Relaxed surfaces of Co5Fe4 (I4/mmm)

Miller indices refer to the conventional cell with roughly a = 2.8 Å, c = 25.5 Å. A slab's termination, or an adsorbate's site, needn't be the most stable one. Unless it was free, the lattice is the bulk crystal's, which may come from another functional.

A (110) slab (25 Co and 20 Fe atoms, net moment 103.7 μB), relaxed in r2SCAN:
45
Lattice="4.0048 0 0 -2.0024 12.7457 0 0 0 22.1496" pbc="T T F"
Fe 2.002 1.424 7.058
Fe 2.002 4.266 7.061
Fe 0 8.48 7.061
Fe 0 11.322 7.058
Co 0 0 7.153
Co 0 2.842 7.154
Co 0 5.68 7.171
Co 2.002 7.065 7.171
Co 2.002 9.904 7.154
Co 2.002 0 9.071
Fe 0 1.419 9.056
Co 2.002 2.829 9.069
Fe 0 4.256 9.067
Co 2.002 5.644 9.072
Co 0 7.102 9.072
Fe 2.002 8.489 9.067
Co 0 9.916 9.069
Fe 2.002 11.327 9.056
Co 0 0 11.075
Fe 2.002 1.418 11.075
Co 0 2.826 11.075
Fe 2.002 4.256 11.075
Co 0 5.658 11.075
Co 2.002 7.088 11.075
Fe 0 8.49 11.075
Co 2.002 9.92 11.075
Fe 0 11.328 11.075
Co 2.002 0 13.078
Fe 0 1.419 13.094
Co 2.002 2.829 13.08
Fe 0 4.256 13.082
Co 2.002 5.644 13.078
Co 0 7.102 13.078
Fe 2.002 8.489 13.082
Co 0 9.916 13.08
Fe 2.002 11.327 13.094
Co 0 0 14.997
Co 0 2.842 14.995
Co 0 5.68 14.979
Co 2.002 7.065 14.979
Co 2.002 9.904 14.995
Fe 2.002 1.424 15.092
Fe 2.002 4.266 15.088
Fe 0 8.48 15.088
Fe 0 11.322 15.092

A (110) slab with O added as an adsorbate (50 Co, 40 Fe and 1 O atoms, net moment 208.1 μB), relaxed in r2SCAN with the first 54 atoms held:
91
Lattice="8.0096 0 0 -2.0024 12.7457 0 0 0 22.1496" pbc="T T F"
Fe 2.002 1.424 5.808
Fe 6.007 1.424 5.808
Fe 2.002 4.266 5.811
Fe 6.007 4.266 5.811
Fe 0 8.48 5.811
Fe 4.005 8.48 5.811
Fe 0 11.322 5.808
Fe 4.005 11.322 5.808
Co 0 0 5.903
Co 4.005 0 5.903
Co 0 2.842 5.904
Co 4.005 2.842 5.904
Co 0 5.68 5.921
Co 4.005 5.68 5.921
Co 2.002 7.065 5.921
Co 6.007 7.065 5.921
Co 2.002 9.904 5.904
Co 6.007 9.904 5.904
Co 2.002 0 7.821
Co 6.007 0 7.821
Fe 0 1.419 7.806
Fe 4.005 1.419 7.806
Co 2.002 2.829 7.819
Co 6.007 2.829 7.819
Fe 0 4.256 7.817
Fe 4.005 4.256 7.817
Co 2.002 5.644 7.822
Co 6.007 5.644 7.822
Co 0 7.102 7.822
Co 4.005 7.102 7.822
Fe 2.002 8.489 7.817
Fe 6.007 8.489 7.817
Co 0 9.916 7.819
Co 4.005 9.916 7.819
Fe 2.002 11.327 7.806
Fe 6.007 11.327 7.806
Co 0 0 9.825
Co 4.005 0 9.825
Fe 2.002 1.418 9.825
Fe 6.007 1.418 9.825
Co 0 2.826 9.825
Co 4.005 2.826 9.825
Fe 2.002 4.256 9.825
Fe 6.007 4.256 9.825
Co 0 5.658 9.825
Co 4.005 5.658 9.825
Co 2.002 7.088 9.825
Co 6.007 7.088 9.825
Fe 0 8.49 9.825
Fe 4.005 8.49 9.825
Co 2.002 9.92 9.825
Co 6.007 9.92 9.825
Fe 0 11.328 9.825
Fe 4.005 11.328 9.825
Co 2.002 0 11.843
Co 6.007 0 11.808
Co 2.002 2.83 11.827
Co 6.007 2.845 11.822
Fe 0.002 4.26 11.824
Fe 4.003 4.26 11.824
Co 2.002 5.649 11.823
Co 6.007 5.65 11.821
Co 0 7.097 11.823
Co 4.005 7.096 11.821
Fe 2 8.486 11.824
Fe 6.009 8.486 11.824
Co 0 9.916 11.827
Co 4.005 9.9 11.822
Fe -0.008 1.412 11.858
Fe 4.013 1.412 11.859
Fe 2.01 11.333 11.858
Fe 5.999 11.333 11.859
Co 0.015 2.871 13.733
Co 3.99 2.872 13.734
Co 0.004 5.678 13.727
Co 4.001 5.685 13.724
Co 1.999 7.068 13.727
Co 6.011 7.061 13.724
Co 1.988 9.875 13.733
Co 6.021 9.874 13.734
Co 4.047 0.001 13.82
Co 7.968 -0.001 13.82
Fe 2.002 1.423 13.82
Fe 2.003 4.289 13.831
Fe 6.007 4.283 13.827
Fe -0.001 8.457 13.831
Fe 4.005 8.463 13.827
Fe 0 11.322 13.82
Fe 6.008 1.554 13.873
Fe 4.004 11.191 13.873
O 6.007 0 14.898

A (110) slab (50 Co and 40 Fe atoms, net moment 207.4 μB), relaxed in r2SCAN with the first 54 atoms held:
90
Lattice="8.0096 0 0 -2.0024 12.7457 0 0 0 22.1496" pbc="T T F"
Fe 2.002 1.424 5.808
Fe 6.007 1.424 5.808
Fe 2.002 4.266 5.811
Fe 6.007 4.266 5.811
Fe 0 8.48 5.811
Fe 4.005 8.48 5.811
Fe 0 11.322 5.808
Fe 4.005 11.322 5.808
Co 0 0 5.903
Co 4.005 0 5.903
Co 0 2.842 5.904
Co 4.005 2.842 5.904
Co 0 5.68 5.921
Co 4.005 5.68 5.921
Co 2.002 7.065 5.921
Co 6.007 7.065 5.921
Co 2.002 9.904 5.904
Co 6.007 9.904 5.904
Co 2.002 0 7.821
Co 6.007 0 7.821
Fe 0 1.419 7.806
Fe 4.005 1.419 7.806
Co 2.002 2.829 7.819
Co 6.007 2.829 7.819
Fe 0 4.256 7.817
Fe 4.005 4.256 7.817
Co 2.002 5.644 7.822
Co 6.007 5.644 7.822
Co 0 7.102 7.822
Co 4.005 7.102 7.822
Fe 2.002 8.489 7.817
Fe 6.007 8.489 7.817
Co 0 9.916 7.819
Co 4.005 9.916 7.819
Fe 2.002 11.327 7.806
Fe 6.007 11.327 7.806
Co 0 0 9.825
Co 4.005 0 9.825
Fe 2.002 1.418 9.825
Fe 6.007 1.418 9.825
Co 0 2.826 9.825
Co 4.005 2.826 9.825
Fe 2.002 4.256 9.825
Fe 6.007 4.256 9.825
Co 0 5.658 9.825
Co 4.005 5.658 9.825
Co 2.002 7.088 9.825
Co 6.007 7.088 9.825
Fe 0 8.49 9.825
Fe 4.005 8.49 9.825
Co 2.002 9.92 9.825
Co 6.007 9.92 9.825
Fe 0 11.328 9.825
Fe 4.005 11.328 9.825
Co 2.002 0 11.827
Co 6.007 0 11.828
Fe 0 1.419 11.843
Fe 4.005 1.419 11.843
Co 2.002 2.829 11.829
Co 6.007 2.829 11.829
Fe 0 4.256 11.831
Fe 4.005 4.256 11.831
Co 2.002 5.645 11.828
Co 6.007 5.645 11.827
Co 0 7.101 11.828
Co 4.005 7.101 11.827
Fe 2.002 8.49 11.831
Fe 6.007 8.49 11.831
Co 0 9.917 11.829
Co 4.005 9.917 11.829
Fe 2.002 11.327 11.843
Fe 6.007 11.327 11.843
Co -0.001 0 13.746
Co 4.005 0 13.746
Co 0 2.842 13.744
Co 4.005 2.842 13.744
Co 0 5.681 13.729
Co 4.005 5.68 13.728
Co 2.002 7.065 13.729
Co 6.007 7.065 13.728
Co 2.002 9.904 13.744
Co 6.007 9.904 13.744
Fe 2.002 1.424 13.838
Fe 6.007 1.424 13.839
Fe 2.002 4.265 13.836
Fe 6.007 4.265 13.836
Fe 0 8.481 13.836
Fe 4.005 8.481 13.836
Fe 0 11.322 13.838
Fe 4.005 11.322 13.839
